Relaxed surfaces of Te3In4Sb2 (Imm2)

Miller indices refer to the conventional cell with roughly a = 22.6 Å, b = 4.4 Å, c = 6.3 Å. A slab's termination, or an adsorbate's site, needn't be the most stable one. Unless it was free, the lattice is the bulk crystal's, which may come from another functional.

A (312) slab (20 In, 10 Sb and 15 Te atoms), relaxed in r2SCAN+rVV10 with the first 16 atoms held:
45
Lattice="11.0382 0 0 -0.0194 11.8803 0 0 0 26.314" pbc="T T F"
Te 4.508 11.634 10.92
In 7.37 11.723 11.103
Te 8.386 9.267 11.761
Te 0.842 7.077 12.092
In 3.703 6.893 12.18
Sb 4.623 4.263 12.634
In 7.424 4.255 12.693
In 0.072 1.591 13.144
Sb 8.309 1.622 13.094
Te 0.842 10.776 13.381
In 3.703 10.866 13.564
Te 4.719 8.409 14.222
In 0.037 6.036 14.641
Te 8.214 6.22 14.553
Sb 0.957 3.405 15.095
In 3.758 3.397 15.154
Te 8.187 8.629 7.129
Sb 0.814 5.757 7.427
Sb 4.508 3.073 7.81
In 10.8 8.311 7.888
In 3.475 5.638 8.275
Te 8.125 0.671 8.405
In 7.099 3.313 8.728
Te 1.401 10.36 8.67
In 10.822 0.571 9.15
Te 4.472 7.9 9.571
In 7.347 7.839 9.651
In 0.136 5.165 10.11
Sb 8.354 5.241 10.219
In 3.878 2.492 10.558
Sb 1.027 2.541 10.664
Sb 4.679 0.774 15.486
Te 8.246 9.981 15.598
In 7.497 0.834 15.729
In 0.052 10.021 16.119
Te 1.18 7.565 16.591
In 7.364 4.898 17.023
Te 4.604 5.25 16.992
In 10.789 2.008 17.202
In 3.396 11.342 17.589
In 7.066 8.765 17.836
Sb 8.149 2.358 17.979
Sb 0.743 11.58 18.389
Te 8.403 6.691 18.907
Te 4.733 9.458 19.029

A (510) slab (16 In, 8 Sb and 12 Te atoms), relaxed in r2SCAN+rVV10:
36
Lattice="6.3953 0 0 -3.1976 15.8849 0 0 0 27.1351" pbc="T T F"
In 0.042 3.113 8.441
Sb 4.438 1.281 8.517
Te -1.631 14.47 8.523
Sb 1.918 5.053 8.721
Te 1.741 11.521 8.685
Te 4.822 7.712 8.818
In 0.508 9.302 9.527
In -0.166 12.887 10.229
In 3.107 15.841 10.251
In 3.233 3.118 10.357
In -0.057 6.062 10.519
Te -1.834 10.956 11.644
Te 1.626 7.98 11.841
Sb 1.514 1.569 11.981
Sb 1.528 14.295 11.979
Te 4.55 4.787 12.288
In -0.088 9.591 13.427
In 3.182 12.633 13.494
In 3.182 0.029 13.642
In -0.088 3.07 13.708
Te 4.55 7.875 14.847
Sb 1.514 11.093 15.154
Sb -1.669 14.252 15.156
Te 1.626 4.681 15.294
Te 4.561 1.705 15.491
In -0.057 6.6 16.616
In 3.233 9.544 16.778
In -0.091 12.706 16.884
In 3.032 15.66 16.906
In 0.508 3.36 17.609
Te 4.822 4.95 18.317
Sb 1.918 7.609 18.414
Te 1.741 1.14 18.45
Sb -1.957 11.38 18.618
Te 1.566 14.077 18.612
In 0.042 9.548 18.694

A (110) slab (12 In, 6 Sb and 9 Te atoms), relaxed in r2SCAN+rVV10:
27
Lattice="6.3953 0 0 -3.1976 11.4419 0 0 0 26.8019" pbc="T T F"
Te 1.449 2.139 7.091
Sb 1.755 6.817 7.749
In 0.425 4.41 8.177
Te 1.65 11.095 8.706
In 0.353 8.765 9.167
In 3.048 1.663 9.297
Sb 4.661 3.951 9.886
In 3.137 6.294 10.178
Te -1.847 8.671 10.898
Te 1.319 1.078 11.522
In -0.042 3.497 12.095
Sb 1.539 5.792 12.469
In -0.099 8 13.109
Te 1.638 10.115 13.401
In 3.099 0.789 13.693
Sb 4.736 2.997 14.333
In 3.155 5.292 14.707
Te -1.879 7.711 15.28
Te 1.351 0.118 15.904
In -0.061 2.495 16.623
Sb 1.463 4.838 16.916
In -0.149 7.126 17.504
In 3.551 0.024 17.635
Te 1.65 9.136 18.096
In 3.623 4.379 18.625
Sb 4.952 1.972 19.053
Te -1.748 6.651 19.711

A (712) slab (24 In, 12 Sb and 18 Te atoms), relaxed in r2SCAN+rVV10 with the first 20 atoms held:
54
Lattice="11.0382 0 0 -3.7247 14.4592 0 0 0 26.4575" pbc="T T F"
Te 0.822 0.79 11.214
Te 0.975 12.737 11.199
In 3.684 0.812 11.417
In 0.033 3.405 11.909
Sb 8.27 3.451 11.872
Sb 4.585 6.09 12.339
In 7.385 6.063 12.391
In 3.665 8.718 12.807
Te 0.803 8.921 12.788
Te -2.691 11.093 13.221
Te 4.47 13.605 13.236
In 7.331 13.626 13.439
Sb 4.604 1.807 13.894
In 7.405 1.76 13.931
Sb 0.918 4.446 14.361
In 3.719 4.419 14.414
In -0.002 7.074 14.83
Te 8.175 7.277 14.81
Te 4.68 9.449 15.243
Te 0.803 11.96 15.259
Te 7.925 4.54 7.162
Sb 4.352 6.738 7.461
Sb 0.643 9.286 7.931
Te 9.253 0.939 8.345
In -0.737 3.49 8.252
In 6.942 6.848 8.377
Te -3.056 11.975 8.544
In 3.273 8.974 8.758
Te 4.466 2.405 9.131
In 7.267 2.638 9.337
In -0.463 11.481 9.286
Sb 0.963 5.057 9.822
In 3.832 5.132 9.771
In 0.071 7.767 10.25
Sb 8.296 7.912 10.488
Te 4.357 10.606 10.743
In 7.227 10.54 10.792
In 3.694 11.996 15.576
Sb 0.919 0.224 15.891
In 3.737 0.118 16.041
Sb 8.247 2.892 16.354
In 0.004 2.838 16.53
Te 4.552 5.596 16.829
In 7.448 5.561 17.059
In -0.373 10.167 17.066
Te 1.017 7.856 17.256
In 7.059 12.678 17.441
In 7.146 0.799 17.809
In 3.488 3.331 18.167
Te 8.226 10.326 18.216
Sb 4.379 12.677 18.236
Sb 4.491 0.788 18.686
Te 0.917 4.002 18.846
Te 8.411 6.216 19.387

A (912) slab (24 In, 12 Sb and 18 Te atoms), relaxed in r2SCAN+rVV10 with the first 24 atoms held:
54
Lattice="11.0382 0 0 -0.0582 16.2299 0 0 0 25.9218" pbc="T T F"
Sb 8.251 7.52 10.747
Te 0.822 0.518 10.773
In 0.014 7.487 10.797
In 3.684 0.514 10.977
In 7.331 10.07 11.54
Te 4.47 10.273 11.546
In 0.033 3.026 11.788
Sb 8.27 3.076 11.757
Te 0.975 12.374 12.246
Sb 4.585 5.637 12.549
In 7.385 5.603 12.598
Te 8.136 14.864 12.575
In -0.041 14.861 12.778
In 3.665 8.186 13.342
Te 0.803 8.39 13.347
In 7.405 1.142 13.59
Sb 4.604 1.193 13.559
Te 8.347 10.491 14.048
In 3.719 3.72 14.4
Sb 0.918 3.754 14.351
Te 4.47 12.981 14.376
In 7.331 12.977 14.58
In -0.002 6.303 15.143
Te 8.175 6.506 15.149
Te 8.21 4.046 7.499
Sb 4.363 6.752 7.848
In 6.939 6.185 8.648
Sb 0.708 9.252 8.645
Te 7.253 15.793 8.906
Te 4.209 2.549 9.112
In 7.001 2.308 9.278
In 3.37 8.861 9.365
Te 8.034 11.918 9.593
Sb 0.598 4.915 9.765
In 3.357 5.124 10
In 10.638 11.295 10.157
Te 5.107 14.561 10.167
Sb 0.898 15.61 15.329
In 3.714 15.496 15.469
Te 4.572 8.627 15.933
In 3.406 11.048 16.071
Sb 8.388 1.664 16.247
In 0.177 1.925 16.318
In 7.222 4.164 16.293
In 10.726 13.53 16.697
Te 4.557 4.558 17.073
In 9.77 9.431 17.246
Sb 8.064 13.11 17.376
In 7.058 15.699 17.432
Te 0.511 7.113 17.663
Te 1.259 11.482 17.703
In 3.582 2.071 18.046
Sb 4.395 15.694 18.238
Te 1.026 2.548 18.868

A (712) slab (24 In, 12 Sb and 18 Te atoms), relaxed in r2SCAN+rVV10 with the first 21 atoms held:
54
Lattice="11.0382 0 0 -3.7247 14.4592 0 0 0 26.0593" pbc="T T F"
In 7.331 10.363 10.801
Te 4.47 10.565 10.781
Te 0.822 0.79 11.23
Te 0.975 12.737 11.214
In 3.684 0.812 11.432
In 0.033 3.405 11.925
Sb 8.27 3.451 11.887
Sb 4.585 6.09 12.354
In 7.385 6.063 12.407
In 3.665 8.718 12.823
Te 0.803 8.921 12.803
Te -2.691 11.093 13.236
Te 4.47 13.605 13.252
In 7.331 13.626 13.455
Sb 4.604 1.807 13.91
In 7.405 1.76 13.947
Sb 0.918 4.446 14.376
In 3.719 4.419 14.429
In -0.002 7.074 14.845
Te 8.175 7.277 14.825
Te 4.68 9.449 15.259
Te 7.951 4.275 7.236
Te -0.249 1.063 7.362
Sb 4.385 6.7 7.462
Sb 0.749 9.296 7.927
In -0.492 3.681 8.103
In 6.97 6.661 8.371
Te -3.023 11.833 8.54
Te 8.62 0.092 8.787
In 3.38 8.974 8.775
Te 4.475 2.397 9.162
In -0.403 11.487 9.255
In 7.295 2.462 9.43
In 3.864 5.114 9.794
Sb 1.014 5.132 9.903
In 0.146 7.816 10.255
Sb 8.368 7.777 10.426
Te 0.799 12.062 15.079
In 3.675 11.998 15.555
Sb 0.904 0.241 15.882
In 3.72 0.149 16.055
Sb 8.134 3.054 16.354
In -0.121 2.817 16.48
Te 4.539 5.564 16.844
In -0.354 10.313 16.923
Te 0.84 7.908 17.329
In 6.985 12.755 17.431
In 7.622 5.89 17.548
In 7.153 0.854 17.73
In 3.465 3.32 18.106
Sb 4.317 12.708 18.221
Te -2.683 10.55 18.285
Sb 4.502 0.797 18.682
Te 0.872 3.782 18.871

A (413) slab (24 In, 12 Sb and 18 Te atoms), relaxed in r2SCAN+rVV10 with the first 21 atoms held:
54
Lattice="11.8803 0 0 -0.8336 14.9106 0 0 0 26.1904" pbc="T T F"
In -0.151 4.729 10.917
Sb 2.478 0.123 11.211
In 6.905 8.53 11.373
Te 9.271 3.839 11.733
In 1.609 12.28 11.723
Sb 4.273 7.702 11.971
Te 10.793 11.544 12.086
In 4.261 4.949 12.492
Te 7.076 0.451 12.636
In 10.878 8.752 12.739
Sb 1.626 4.147 13.033
In 6.054 12.554 13.195
In 1.591 1.393 13.545
Te 8.419 7.863 13.555
Sb 3.421 11.726 13.793
Te 10.775 0.658 13.908
In 3.409 8.973 14.314
Te 6.224 4.475 14.458
In 10.026 12.776 14.561
Sb 0.775 8.171 14.855
In 6.036 1.667 15.017
Te 8.706 3.327 7.207
Sb 4.287 7.174 7.67
Sb 4.943 14.61 8.017
In 8.309 0.855 8.315
Te 0.746 3.713 8.31
In 3.395 4.711 8.637
Te 6.968 7.236 8.741
Sb 2.168 11.107 9.159
In 4.745 12.121 9.294
Te 9.566 14.313 9.334
In 0.57 1.147 9.463
In 7.732 4.516 9.523
In 2.669 8.41 9.82
Te -0.085 7.511 10.238
Sb 5.216 3.499 10.284
In 5.147 0.722 10.563
Te 7.027 11.343 10.73
Te 7.576 11.737 15.294
In 0.753 5.443 15.448
Te 9.902 4.679 15.474
In 1.936 13.106 15.692
Sb 3.316 0.932 15.784
Te 5.109 8.35 16.391
In 10.292 1.945 16.463
In 11.267 9.706 16.701
In 4.791 5.594 16.766
Sb -0.401 12.476 17.012
Te 7.769 0.971 17.107
In 1.225 2.446 17.168
In 8.658 6.161 17.504
Sb 2.191 5.001 17.808
Te 9.356 8.66 18.322
Te 6.608 5.01 18.818

A (501) slab (24 In, 12 Sb and 18 Te atoms), relaxed in r2SCAN+rVV10 with the first 26 atoms held:
54
Lattice="8.9968 0 0 2.2492 19.5316 0 0 0 25.3899" pbc="T T F"
In 2.249 17.112 10.643
In 6.748 17.112 10.643
In 4.498 13.21 10.742
In 8.997 13.21 10.742
In 2.249 9.233 10.843
In 6.748 9.233 10.843
In 4.498 5.232 10.873
In 8.997 5.232 10.873
Te 2.249 1.446 13.179
Te 6.748 1.446 13.179
Sb 4.498 13.108 13.547
Sb 8.997 13.108 13.547
Sb 2.249 17.071 13.467
Sb 6.748 17.071 13.467
Te 4.498 5.459 13.602
Te 8.997 5.459 13.602
Te 2.249 8.931 13.646
Te 6.748 8.931 13.646
In 4.498 2.816 14.317
In 8.997 2.816 14.317
In 4.498 18.445 14.416
In 8.997 18.445 14.416
In 4.498 10.467 14.547
In 8.997 10.467 14.547
In 2.249 14.468 14.517
In 6.748 14.468 14.517
In 9.002 18.148 7.181
In 2.251 6.45 7.891
In 6.745 6.503 7.875
Te 4.499 15.901 9.435
Te 8.996 15.733 9.505
Te 5.357 0.118 9.555
Te 8.137 0.12 9.56
Sb 2.248 11.875 9.644
Sb 6.749 11.874 9.643
Te 2.249 3.88 9.808
Te 6.748 3.923 9.786
Sb 4.496 7.826 9.789
Sb 8.999 7.83 9.786
In 2.25 4.644 15.771
In 6.747 4.623 15.837
Sb 4.412 1.762 17.09
Sb 9.08 1.759 17.089
Sb 4.497 19.324 17.14
Sb 8.994 19.48 17.108
Te 6.542 15.408 17.203
Te 2.473 15.453 17.189
In 8.996 16.535 17.247
Te 4.495 11.049 17.265
Te 8.993 11.05 17.265
In 4.508 8.425 17.709
In 8.996 8.427 17.707
Te 2.253 6.811 18.071
Te 6.752 6.826 18.146

A (501) slab (24 In, 12 Sb and 18 Te atoms), relaxed in r2SCAN+rVV10 with the first 26 atoms held:
54
Lattice="8.9968 0 0 2.2492 19.5316 0 0 0 25.4908" pbc="T T F"
In 2.249 1.407 10.744
In 6.748 1.407 10.744
In 2.249 17.036 10.843
In 6.748 17.036 10.843
In 4.498 13.059 10.944
In 8.997 13.059 10.944
In 2.249 9.058 10.974
In 6.748 9.058 10.974
Te 4.498 5.272 13.28
Te 8.997 5.272 13.28
Sb 2.249 1.365 13.567
Sb 6.748 1.365 13.567
Sb 2.249 16.934 13.648
Sb 6.748 16.934 13.648
Te 2.249 9.285 13.703
Te 6.748 9.285 13.703
Te 4.498 12.757 13.747
Te 8.997 12.757 13.747
In 2.249 6.642 14.417
In 6.748 6.642 14.417
In 4.498 2.74 14.517
In 8.997 2.74 14.517
In 2.249 14.293 14.647
In 6.748 14.293 14.647
In 4.498 18.294 14.618
In 8.997 18.294 14.618
In 9.001 2.531 7.302
In 2.26 14.36 8.007
In 4.536 10.365 8.422
Te 4.513 0.175 9.516
Te 8.995 0.022 9.59
Te 1.386 3.966 9.714
Te 7.607 3.961 9.709
Sb 4.492 15.702 9.737
Sb 9.007 15.676 9.729
Te 4.491 7.749 9.755
Te 9 7.849 9.783
Sb 2.261 11.71 9.807
Sb 6.733 11.694 9.833
Sb 1.429 6.072 17.137
Sb 1.042 3.223 17.192
In 7.354 3.899 17.344
In 4.153 5.756 17.324
Sb 6.772 6.665 17.29
In 6.653 11.411 17.272
In 2.147 11.509 17.309
In 4.48 0.022 17.438
Sb 4.745 2.836 17.356
Te 4.366 9.868 17.419
Te 8.933 9.869 17.435
Te 6.707 14.145 17.392
Te 2.193 14.239 17.396
Te 9.103 18.246 17.395
Te 4.208 18.567 17.373

A (501) slab (24 In, 12 Sb and 18 Te atoms), relaxed in r2SCAN+rVV10 with the first 26 atoms held:
54
Lattice="8.9968 0 0 2.2492 19.5316 0 0 0 25.4908" pbc="T T F"
In 2.249 1.407 10.744
In 6.748 1.407 10.744
In 2.249 17.036 10.843
In 6.748 17.036 10.843
In 4.498 13.059 10.944
In 8.997 13.059 10.944
In 2.249 9.058 10.974
In 6.748 9.058 10.974
Te 4.498 5.272 13.28
Te 8.997 5.272 13.28
Sb 2.249 1.365 13.567
Sb 6.748 1.365 13.567
Sb 2.249 16.934 13.648
Sb 6.748 16.934 13.648
Te 2.249 9.285 13.703
Te 6.748 9.285 13.703
Te 4.498 12.757 13.747
Te 8.997 12.757 13.747
In 2.249 6.642 14.417
In 6.748 6.642 14.417
In 4.498 2.74 14.517
In 8.997 2.74 14.517
In 2.249 14.293 14.647
In 6.748 14.293 14.647
In 4.498 18.294 14.618
In 8.997 18.294 14.618
In 9.005 2.536 7.301
In 2.258 14.341 8.053
In 4.547 10.36 8.321
Te 4.513 0.175 9.515
Te 8.997 0.022 9.589
Te 1.395 3.968 9.712
Te 7.615 3.959 9.71
Sb 4.491 15.701 9.742
Sb 9.009 15.679 9.734
Te 4.49 7.76 9.759
Te 9.002 7.851 9.78
Sb 2.263 11.718 9.811
Sb 6.731 11.697 9.845
Sb 1.428 6.073 17.136
Sb 1.024 3.221 17.195
In 7.339 3.903 17.349
In 4.15 5.771 17.324
Sb 6.767 6.672 17.294
In 6.619 11.405 17.27
In 2.114 11.513 17.312
In 4.489 0.022 17.438
Sb 4.736 2.835 17.358
Te 4.33 9.867 17.446
Te 8.903 9.869 17.438
Te 6.669 14.14 17.389
Te 2.161 14.243 17.393
Te 9.124 18.261 17.392
Te 4.229 18.531 17.375

A (411) slab (16 In, 8 Sb and 12 Te atoms), relaxed in r2SCAN+rVV10 with the first 14 atoms held:
36
Lattice="7.8189 0 0 1.2666 13.4167 0 0 0 26.2938" pbc="T T F"
In 7.866 3.683 10.944
Te 7.659 9.313 11.175
Sb 5.206 3.211 11.686
In 3.956 5.662 12.243
Te 4.02 10.846 12.408
In 2.585 13.158 12.718
Sb 1.296 5.17 12.971
Te 7.659 12.588 13.323
In 7.816 7.623 13.487
In 5.278 1.665 14.021
Te 5.071 7.295 14.251
Sb 2.617 1.193 14.763
In 1.368 3.644 15.319
Te 1.432 8.828 15.485
Te 4.03 3.309 7.147
Te 2.841 11.015 8.092
Sb 7.646 4.894 8.315
In 2.573 5.25 8.352
Te 7.07 13.089 9.199
In 4.076 1.88 9.514
In 6.756 7.139 9.636
Sb 3.95 7.158 9.837
In 4.808 11.806 9.789
Te 1.324 1.197 10.23
In 2.514 9.498 10.373
Sb 6.585 3.018 16.025
In 7.934 11.46 15.952
In 5.166 5.351 16.529
Te 5.16 11.083 16.611
In 6.46 8.473 16.831
In 2.418 0.059 17.353
Te 2.669 4.519 17.683
In 5.932 1.203 18.054
Sb 1.201 12.489 18.338
Te 6.497 6.401 18.688
Sb 3.451 2.131 19.075

A (11 1 0) slab (48 In, 24 Sb and 36 Te atoms), relaxed in r2SCAN+rVV10 with the first 42 atoms held:
108
Lattice="6.3953 0 0 0 54.3318 0 0 0 25.6019" pbc="T T F"
In 3.194 2.252 10.885
Te 4.948 7.217 10.943
In 6.392 29.418 10.885
Te 1.75 34.383 10.943
In 3.194 12.183 11.001
In 6.392 39.349 11.001
Sb 4.782 17.244 11.27
Sb 1.585 44.41 11.27
In 3.255 22.313 11.557
In 0.057 49.479 11.557
Te 1.42 10.075 11.798
Te 4.617 37.241 11.798
Te 1.42 0.263 11.946
Te 4.617 27.429 11.946
In 0.057 15.191 12.188
In 3.255 42.356 12.188
Sb 1.585 20.26 12.474
Sb 4.782 47.426 12.474
In 6.392 25.321 12.743
In 3.194 52.487 12.743
Te 4.948 3.121 12.801
Te 1.75 30.286 12.801
In 3.194 8.086 12.859
In 6.392 35.252 12.859
Sb 4.782 13.147 13.128
Sb 1.585 40.313 13.128
In 3.255 18.216 13.414
In 0.057 45.382 13.414
Te 1.42 5.978 13.656
Te 4.617 33.144 13.656
Te 4.617 23.332 13.804
Te 1.42 50.498 13.804
In 0.057 11.094 14.045
In 3.255 38.26 14.045
Sb 1.585 16.163 14.332
Sb 4.782 43.329 14.332
In 6.392 21.224 14.601
In 3.194 48.39 14.601
In 3.194 3.989 14.717
Te 1.75 26.19 14.659
In 6.392 31.155 14.717
Te 4.948 53.355 14.659
In 3.902 29.219 7.084
Te 2.116 43.445 7.327
Te 2.221 7.597 7.476
Sb 5.525 26.32 7.648
Sb 2.25 53.475 7.633
Te 5.027 35.162 7.782
In 5.575 3.715 7.9
Te 1.351 18.433 8.139
Te 4.157 45.191 8.076
Sb 1.145 28.211 8.547
Sb 4.307 0.975 8.586
Te 4.783 11.545 8.838
In 3.412 5.48 8.954
In 3.903 8.989 9.023
In 5.963 23.885 9.047
Te 1.769 38.734 8.957
In 2.775 51.056 9.004
Sb 4.504 21.48 9.148
In 0.749 36.231 9.059
In 6.322 43.565 9.194
Sb 1.329 48.638 9.15
In 3.32 26.623 9.571
In 0.112 53.766 9.553
In 2.596 16.632 9.679
Te 4.212 30.822 9.739
Te 1.356 14.13 9.89
Te 4.669 41.33 9.895
Te 1.173 4.099 10.123
In 5.089 33.509 10.113
In 6.279 19.576 10.263
In 3.005 46.705 10.356
Sb 1.755 24.475 10.667
Sb 4.941 51.626 10.658
Sb 4.952 8.932 14.935
Sb 1.743 36.113 14.944
In 6.203 41.034 15.246
In 3.081 13.831 15.339
Te 4.37 29.308 15.479
In 1.892 54.23 15.489
Te 4.554 19.277 15.712
Te 1.472 46.409 15.707
Te 1.014 2.585 15.863
In 5.794 16.775 15.923
In 0.122 6.784 16.031
In 3.31 33.973 16.049
In 3.125 44.174 16.408
Sb 1.306 11.927 16.454
Sb 4.527 39.101 16.452
In 3.947 51.508 16.543
In 2.765 9.522 16.554
In 0.706 24.418 16.579
In 0.214 27.927 16.648
In 5.973 36.683 16.597
Te 4.966 49.005 16.645
Te 1.585 21.862 16.764
Sb 1.109 32.432 17.016
Sb 4.342 5.196 17.055
Te 4.548 14.974 17.463
Te 0.96 42.548 17.526
In 2.378 29.692 17.702
Te 1.83 52.577 17.82
Sb 2.328 7.087 17.954
Sb 5.448 34.264 17.969
Te 5.419 25.81 18.126
Te 5.314 44.294 18.275
In 0.704 4.188 18.518

A (001) slab (16 In, 8 Sb and 12 Te atoms), relaxed in r2SCAN+rVV10 with the first 13 atoms held:
36
Lattice="4.4984 0 0 0 22.4373 0 0 0 27.4612" pbc="T T F"
In 0 9.115 12.142
In 0 13.322 12.142
In 0 4.426 12.203
In 0 18.011 12.203
Te 0 1.959 13.565
Te 0 20.479 13.565
Sb 0 6.78 13.73
Sb 0 15.657 13.73
Te 0 11.219 13.896
In 2.249 2.103 15.34
In 2.249 20.334 15.34
In 2.249 6.793 15.4
In 2.249 15.644 15.4
Te 0 3.341 7.03
Te 0 19.096 7.03
Sb 0 6.218 7.192
Sb 0 16.219 7.192
In 2.249 2.431 8.626
In 2.249 20.006 8.626
In 2.249 6.567 8.921
In 2.249 15.871 8.921
Te 2.249 0 9.907
Te 2.249 9.083 10.328
Te 2.249 13.354 10.328
Sb 2.249 4.36 10.639
Sb 2.249 18.077 10.639
Te 2.249 9.379 16.519
Te 2.249 13.058 16.519
Te 2.249 0 17.119
Sb 2.249 4.536 17.192
Sb 2.249 17.901 17.192
In 0 6.098 18.067
In 0 16.339 18.067
In 0 9.066 18.278
In 0 13.372 18.278
Te 0 11.219 20.05

A (512) slab (20 In, 10 Sb and 15 Te atoms), relaxed in r2SCAN+rVV10 with the first 9 atoms held:
45
Lattice="11.0382 0 0 3.6471 12.9735 0 0 0 23.7312" pbc="T T F"
Te 0.822 1.112 11.677
In 3.684 1.166 11.874
Sb 8.27 3.844 11.912
In 11.071 3.804 11.956
Sb 4.585 6.524 11.962
In 7.385 6.505 12.018
In 3.665 9.193 12.015
Te 11.841 9.39 11.964
Te 8.347 11.603 12.054
Sb 4.447 6.278 7.076
Sb 11.782 8.994 7.151
Te 1.358 1.308 7.325
Te 8.1 3.789 7.308
Te 8.123 11.766 7.371
In 10.841 3.293 7.905
In 7.034 6.29 8.027
In 3.394 8.715 7.981
In 10.732 11.392 8.162
Te 4.362 2.348 9.332
Te 8.647 0.1 9.598
In 3.75 5.123 9.614
In 11.117 7.859 9.644
In 7.149 2.41 9.712
Sb 11.956 5.181 9.685
In 7.24 10.623 9.722
Te 4.375 10.718 9.679
Sb 8.295 7.971 9.813
Te 11.885 12.87 13.688
Sb 4.617 2.592 14.107
In 11.048 7.831 14.222
In 3.73 12.853 14.177
In 7.439 2.553 14.293
Sb 11.969 5.17 14.268
In 3.74 5.27 14.341
Te 8.192 8.045 14.289
Te 4.663 10.277 14.319
In 10.763 11.421 15.777
In 7.219 5.975 15.938
In 3.404 0.907 15.954
In 10.801 3.379 16.041
Te 11.942 9.083 16.515
Te 4.636 6.608 16.576
Sb 0.741 0.885 16.767
Sb 8.142 3.534 16.868
Te 8.48 11.887 17.159

A (613) slab (24 In, 12 Sb and 18 Te atoms), relaxed in r2SCAN+rVV10 with the first 21 atoms held:
54
Lattice="13.4764 0 0 -5.2396 13.9845 0 0 0 24.4664" pbc="T T F"
In 3.021 9.08 10.446
Te 8.189 9.533 10.408
Sb 0.699 7.511 10.595
Te -0.959 3.333 11.04
Te 7.004 5.608 10.958
In 1.418 4.846 11.075
In 7.589 2.845 11.461
In -0.133 0.66 11.675
Sb 5.269 1.249 11.668
Te 5.937 13.031 12.121
In 0.769 12.577 12.159
Sb -1.553 11.008 12.308
Te 4.752 9.105 12.671
Te 10.265 6.83 12.752
In -0.834 8.343 12.787
In 5.337 6.342 13.174
In 11.091 4.157 13.388
Sb 3.016 4.746 13.38
Te 8.924 2.543 13.833
In 3.756 2.089 13.871
Sb 1.434 0.521 14.02
Sb 6.015 1.009 7.415
Te 5.998 12.68 7.46
Te -1.636 10.556 7.739
Sb 4.279 8.343 8.007
Te 10.336 6.005 8.281
In 0.453 12.35 8.264
Sb 2.716 4.106 8.64
In 6.265 10.209 8.626
In -1.393 7.834 8.75
Te 8.386 1.869 8.842
In 4.798 5.875 9.202
Te 1.409 0.02 9.305
In 3.848 1.627 9.312
In 4.622 13.478 9.713
In -3.25 11.353 10.037
Sb 2.416 11.743 10.103
Te 8.002 10.307 14.196
In -3.116 11.848 14.537
Te 2.341 12.489 14.533
In 2.935 9.701 14.838
In 0.931 5.451 15.067
In 9.031 7.702 15.177
Sb 0.531 8.207 15.291
Te 6.781 6.141 15.561
In 12.91 1.467 15.69
Sb -1.274 4.139 16.046
In 0.027 13.051 16.063
Te 5.171 1.798 16.25
In 6.315 11.274 16.178
In -2.069 8.942 16.333
Te 4.382 9.644 17.193
Sb -2.1 11.642 17.18
Te 6.134 13.777 17.2

A (010) slab (20 In, 10 Sb and 15 Te atoms), relaxed in r2SCAN+rVV10:
45
Lattice="6.3953 0 0 0 22.4373 0 0 0 23.3368" pbc="T T F"
Te 4.582 0 6.68
Sb 4.98 4.398 6.797
Sb 4.98 18.039 6.797
Te 4.683 9.098 7.053
Te 4.683 13.34 7.053
In 3.49 2.264 7.735
In 3.627 6.684 7.658
In 3.627 15.753 7.658
In 3.49 20.173 7.735
In 6.314 4.451 9.316
In 6.25 9.181 9.342
Te 1.681 11.219 9.307
In 6.25 13.256 9.342
In 6.314 17.986 9.316
Te 1.303 1.938 9.441
Sb 1.457 6.789 9.397
Sb 1.457 15.648 9.397
Te 1.303 20.5 9.441
Te 4.802 0 11.668
In 3.086 2.169 11.668
Sb 4.726 4.45 11.668
In 3.116 6.781 11.668
Te 4.564 9.196 11.668
Te 4.564 13.241 11.668
In 3.116 15.656 11.668
Sb 4.726 17.988 11.668
In 3.086 20.269 11.668
Te 1.303 1.938 13.895
Sb 1.457 6.789 13.94
Sb 1.457 15.648 13.94
Te 1.303 20.5 13.895
In 6.314 4.451 14.021
In 6.25 9.181 13.995
Te 1.681 11.219 14.03
In 6.25 13.256 13.995
In 6.314 17.986 14.021
In 3.49 2.264 15.602
In 3.49 20.173 15.602
In 3.627 6.684 15.679
In 3.627 15.753 15.679
Te 4.683 9.098 16.283
Te 4.683 13.34 16.283
Sb 4.98 4.398 16.54
Sb 4.98 18.039 16.54
Te 4.582 0 16.657
